Relaxed surfaces of AlMn3 (Fm-3m)

Miller indices refer to the conventional cell with roughly a = 5.9 Å. A slab's termination, or an adsorbate's site, needn't be the most stable one. Unless it was free, the lattice is the bulk crystal's, which may come from another functional.

A (110) slab with Al3Mn beyond the crystal's formula (8 Al and 16 Mn atoms, net moment 14.9 μB), relaxed in r2SCAN:
24
Lattice="4.3652 0 0 0 6.1733 0 0 0 25.1929" pbc="T T F"
Al 2.183 4.637 6.861
Al 0 6.112 7.123
Mn 2.183 1.572 7.178
Mn 0 3.156 7.293
Mn 0 1.518 9.305
Al 2.183 3.156 9.291
Mn 2.183 6.132 9.283
Mn 0 4.655 9.419
Mn 2.183 1.546 11.444
Al 0 0.03 11.549
Mn 0 3.049 11.54
Mn 2.183 4.633 11.496
Al 2.183 3.057 13.644
Mn 2.183 0.038 13.653
Mn 0 1.541 13.749
Mn 0 4.627 13.697
Mn 2.183 4.605 15.774
Mn 2.183 1.568 15.888
Mn 0 3.128 15.909
Al 0 6.104 15.902
Mn 2.183 6.104 17.9
Mn 0 1.515 18.015
Al 2.183 3.148 18.07
Al 0 4.623 18.332

A (110) slab with Al3Mn beyond the crystal's formula (14 Al and 34 Mn atoms, net moment 37.3 μB), relaxed in r2SCAN:
48
Lattice="7.5607 0 0 2.5202 7.1283 0 0 0 29.5581" pbc="T T F"
Al 1.324 0.9 9.053
Mn 3.804 2.654 9.344
Al 1.25 3.536 9.269
Mn 6.324 4.434 9.257
Mn 8.809 6.194 9.348
Al 6.299 7.075 9.275
Mn 6.367 1.755 9.457
Mn 3.81 5.372 9.458
Al 0.048 0.011 11.441
Mn 5.034 0.873 11.487
Mn 2.497 1.747 11.498
Mn 7.579 2.672 11.541
Al 5.074 3.566 11.513
Mn 2.523 4.427 11.491
Mn 7.559 5.324 11.537
Mn 5.062 6.224 11.551
Mn 1.256 0.873 13.679
Mn 6.28 1.793 13.688
Mn 3.768 2.656 13.669
Al 1.265 3.57 13.697
Mn 6.301 4.455 13.704
Mn 3.775 5.299 13.705
Mn 8.853 6.251 13.66
Al 6.327 7.128 13.701
Mn 5.053 0.908 15.889
Mn 2.541 1.771 15.87
Mn 7.564 2.691 15.879
Al 5.014 3.565 15.857
Mn 2.488 4.441 15.898
Mn 7.566 5.394 15.853
Mn 5.04 6.238 15.854
Al 10.076 7.122 15.861
Mn 1.242 0.892 18.017
Mn 6.279 4.468 18.007
Mn 3.782 5.368 18.021
Al 6.267 7.127 18.045
Mn 6.323 1.817 18.06
Mn 3.786 2.691 18.071
Al 8.773 3.553 18.118
Mn 8.818 6.265 18.067
Mn 2.454 1.809 20.102
Mn 7.531 5.321 20.1
Mn 5.016 0.91 20.214
Mn 2.532 4.498 20.21
Al 0.01 0.028 20.289
Al 5.042 3.617 20.284
Mn 5.017 6.258 20.301
Al 7.497 2.664 20.505

A (110) slab with Al8 beyond the crystal's formula (18 Al and 30 Mn atoms, net moment 22.9 μB), relaxed in r2SCAN:
48
Lattice="4.3652 0 0 0 12.3466 0 0 0 25.1929" pbc="T T F"
Al 0 0.012 7.03
Al 2.183 4.689 7.044
Al 0 6.154 7.01
Al 2.183 1.509 7.128
Al 2.183 10.827 7.075
Mn 0 3.086 7.2
Mn 2.183 7.718 7.238
Mn 0 9.297 7.225
Mn 0 1.499 9.279
Al 2.183 3.088 9.339
Mn 0 4.651 9.292
Mn 0 7.686 9.255
Mn 0 10.871 9.258
Mn 2.183 6.152 9.407
Al 2.183 9.313 9.361
Mn 2.183 12.33 9.432
Mn 0 9.272 11.431
Al 0 0.006 11.471
Mn 0 3.072 11.482
Mn 2.183 4.609 11.541
Al 0 6.172 11.467
Mn 2.183 7.729 11.53
Mn 2.183 1.545 11.557
Mn 2.183 10.81 11.566
Mn 0 7.715 13.636
Mn 0 10.797 13.627
Mn 0 1.531 13.663
Al 2.183 3.088 13.726
Mn 0 4.651 13.652
Mn 2.183 6.188 13.711
Al 2.183 9.254 13.722
Mn 2.183 12.335 13.762
Mn 0 3.108 15.785
Mn 0 9.277 15.761
Al 0 12.294 15.832
Mn 2.183 1.574 15.938
Mn 2.183 4.609 15.901
Al 0 6.172 15.854
Mn 2.183 7.76 15.914
Mn 2.183 10.735 15.935
Mn 0 1.542 17.955
Mn 2.183 6.174 17.993
Mn 2.183 12.309 17.968
Al 0 4.571 18.149
Al 0 7.751 18.065
Al 0 10.78 18.118
Al 2.183 3.106 18.183
Al 2.183 9.248 18.163

A (110) slab (6 Al and 18 Mn atoms, net moment 22.2 μB), relaxed in r2SCAN:
24
Lattice="4.3652 0 0 0 6.1733 0 0 0 25.1929" pbc="T T F"
Al 0 0 7.051
Mn 2.183 1.507 7.128
Mn 2.183 4.666 7.128
Mn 0 3.087 7.263
Mn 0 1.528 9.309
Al 2.183 3.087 9.307
Mn 0 4.646 9.309
Mn 2.183 0 9.369
Al 0 0 11.491
Mn 2.183 1.554 11.518
Mn 0 3.087 11.48
Mn 2.183 4.62 11.518
Mn 2.183 0 13.713
Mn 0 1.533 13.675
Al 2.183 3.087 13.701
Mn 0 4.64 13.675
Mn 0 3.087 15.824
Al 0 0 15.885
Mn 2.183 1.559 15.884
Mn 2.183 4.614 15.884
Mn 2.183 0 17.93
Mn 0 1.58 18.065
Al 2.183 3.087 18.142
Mn 0 4.594 18.065

A (110) slab with Mn8 beyond the crystal's formula (10 Al and 38 Mn atoms, net moment 37.1 μB), relaxed in r2SCAN:
48
Lattice="7.5607 0 0 2.5202 7.1283 0 0 0 25.1929" pbc="T T F"
Al 5.04 3.564 7.048
Mn 0 0 7.129
Mn 5.049 0.922 7.143
Mn 7.526 2.674 7.138
Mn 2.555 4.454 7.138
Mn 5.032 6.206 7.143
Mn 2.513 1.777 7.249
Mn 7.568 5.351 7.249
Al 3.78 0 9.332
Mn 1.237 0.874 9.279
Mn 6.311 1.771 9.345
Mn 3.793 2.682 9.311
Al 1.26 3.564 9.323
Mn 6.288 4.446 9.311
Mn 3.77 5.357 9.345
Mn 8.844 6.254 9.279
Al 0 0 11.49
Mn 5.038 0.894 11.519
Mn 2.522 1.775 11.488
Mn 7.565 2.681 11.513
Al 5.04 3.564 11.502
Mn 2.516 4.447 11.513
Mn 7.559 5.353 11.488
Mn 5.043 6.235 11.519
Al 3.78 0 13.691
Mn 1.256 0.883 13.68
Mn 6.299 1.789 13.705
Mn 3.782 2.67 13.673
Al 1.26 3.564 13.703
Mn 6.298 4.458 13.673
Mn 3.782 5.339 13.705
Mn 8.825 6.245 13.68
Mn 2.51 1.793 15.848
Mn 7.571 5.335 15.848
Al 0 0 15.87
Mn 5.027 0.882 15.882
Mn 7.584 2.69 15.914
Al 5.04 3.564 15.861
Mn 2.497 4.438 15.914
Mn 5.053 6.247 15.882
Mn 6.308 1.787 17.944
Mn 3.773 5.342 17.944
Al 3.78 0 18.145
Mn 1.295 0.89 18.055
Mn 3.772 2.642 18.05
Mn 1.26 3.564 18.064
Mn 6.309 4.486 18.05
Mn 8.786 6.238 18.055

A (110) slab with Mn8 beyond the crystal's formula (4 Al and 20 Mn atoms, net moment 15 μB), relaxed in r2SCAN:
24
Lattice="4.3652 0 0 0 6.1733 0 0 0 25.1929" pbc="T T F"
Mn 0 0 7.111
Mn 2.183 1.548 7.17
Mn 0 3.087 7.225
Mn 2.183 4.625 7.17
Mn 2.183 0 9.326
Mn 0 1.512 9.265
Mn 0 4.661 9.265
Al 2.183 3.087 9.371
Al 0 0 11.486
Mn 2.183 1.539 11.531
Mn 0 3.087 11.472
Mn 2.183 4.634 11.531
Mn 2.183 0 13.721
Mn 0 1.548 13.662
Al 2.183 3.087 13.707
Mn 0 4.625 13.662
Al 0 0 15.822
Mn 2.183 1.575 15.928
Mn 0 3.087 15.867
Mn 2.183 4.599 15.928
Mn 2.183 0 17.968
Mn 0 1.539 18.023
Mn 0 4.634 18.023
Mn 2.183 3.087 18.082

A (110) slab with AlMn beyond the crystal's formula (12 Al and 34 Mn atoms, net moment 35.8 μB), relaxed in r2SCAN:
46
Lattice="7.5607 0 0 2.5202 7.1283 0 0 0 25.1929" pbc="T T F"
Mn 5.085 0.89 7.114
Mn 5.166 6.29 7.118
Mn 7.473 2.584 7.196
Al 5.014 3.528 7.216
Al 2.517 7.082 7.203
Mn 2.535 1.828 7.283
Mn 7.647 5.306 7.268
Mn 3.725 5.277 9.076
Al 1.335 3.589 9.151
Al 3.82 0.009 9.336
Mn 6.326 4.452 9.343
Mn 1.268 0.873 9.357
Mn 6.274 1.748 9.369
Mn 3.788 2.66 9.416
Mn 8.836 6.221 9.388
Mn 7.629 2.702 11.426
Mn 2.543 4.436 11.408
Mn 4.989 6.202 11.417
Mn 5.024 0.899 11.523
Al 7.535 0.005 11.564
Mn 2.497 1.721 11.579
Al 5.102 3.567 11.556
Mn 7.551 5.367 11.57
Mn 6.324 1.843 13.614
Al 1.286 3.559 13.629
Mn 3.79 5.326 13.623
Al 6.239 7.126 13.637
Mn 3.797 2.665 13.67
Mn 1.192 0.862 13.767
Mn 6.352 4.49 13.775
Mn 8.799 6.256 13.785
Mn 5.033 0.904 15.777
Mn 2.546 1.816 15.824
Mn 7.553 2.691 15.836
Mn 2.505 4.471 15.805
Mn 5.015 6.241 15.85
Al 5.001 3.555 15.857
Al 10.006 7.103 16.042
Mn 7.616 5.415 16.117
Mn 6.286 1.736 17.91
Mn 3.695 5.386 17.924
Al 3.807 0.036 17.977
Mn 1.348 0.98 17.997
Al 8.824 3.611 17.99
Mn 3.735 2.674 18.079
Mn 6.175 4.403 18.075

A (110) slab with Mn6 beyond the crystal's formula (10 Al and 36 Mn atoms, net moment 47 μB), relaxed in r2SCAN:
46
Lattice="7.5607 0 0 2.5202 7.1283 0 0 0 25.1929" pbc="T T F"
Mn 4.994 0.963 7.12
Mn 7.513 2.734 7.139
Mn 2.568 4.394 7.139
Mn 5.087 6.165 7.12
Al 0 0 7.197
Mn 2.365 1.669 7.332
Mn 7.716 5.459 7.332
Mn 3.848 2.73 9.131
Mn 6.233 4.399 9.131
Al 3.78 0 9.337
Mn 6.279 1.768 9.342
Mn 3.802 5.36 9.342
Al 1.26 3.564 9.357
Mn 1.209 0.864 9.453
Mn 8.872 6.264 9.453
Mn 2.556 1.868 11.442
Al 5.04 3.564 11.417
Mn 7.525 5.26 11.442
Mn 5.024 0.859 11.539
Mn 7.525 2.621 11.5
Mn 2.556 4.507 11.5
Mn 5.057 6.269 11.539
Al 0 0 11.619
Al 1.26 3.564 13.574
Mn 1.296 0.943 13.692
Mn 3.797 2.705 13.654
Mn 6.284 4.423 13.654
Mn 8.785 6.185 13.692
Al 3.78 0 13.776
Mn 6.265 1.696 13.751
Mn 3.816 5.432 13.751
Mn 7.612 2.7 15.74
Mn 2.469 4.428 15.74
Al 0 0 15.836
Mn 2.542 1.796 15.851
Al 5.04 3.564 15.856
Mn 7.539 5.333 15.851
Mn 4.973 0.835 16.062
Mn 5.108 6.294 16.062
Mn 6.456 1.895 17.861
Mn 3.625 5.234 17.861
Al 1.26 3.564 17.996
Mn 1.308 0.83 18.054
Mn 3.827 2.601 18.073
Mn 6.254 4.527 18.073
Mn 8.773 6.298 18.054
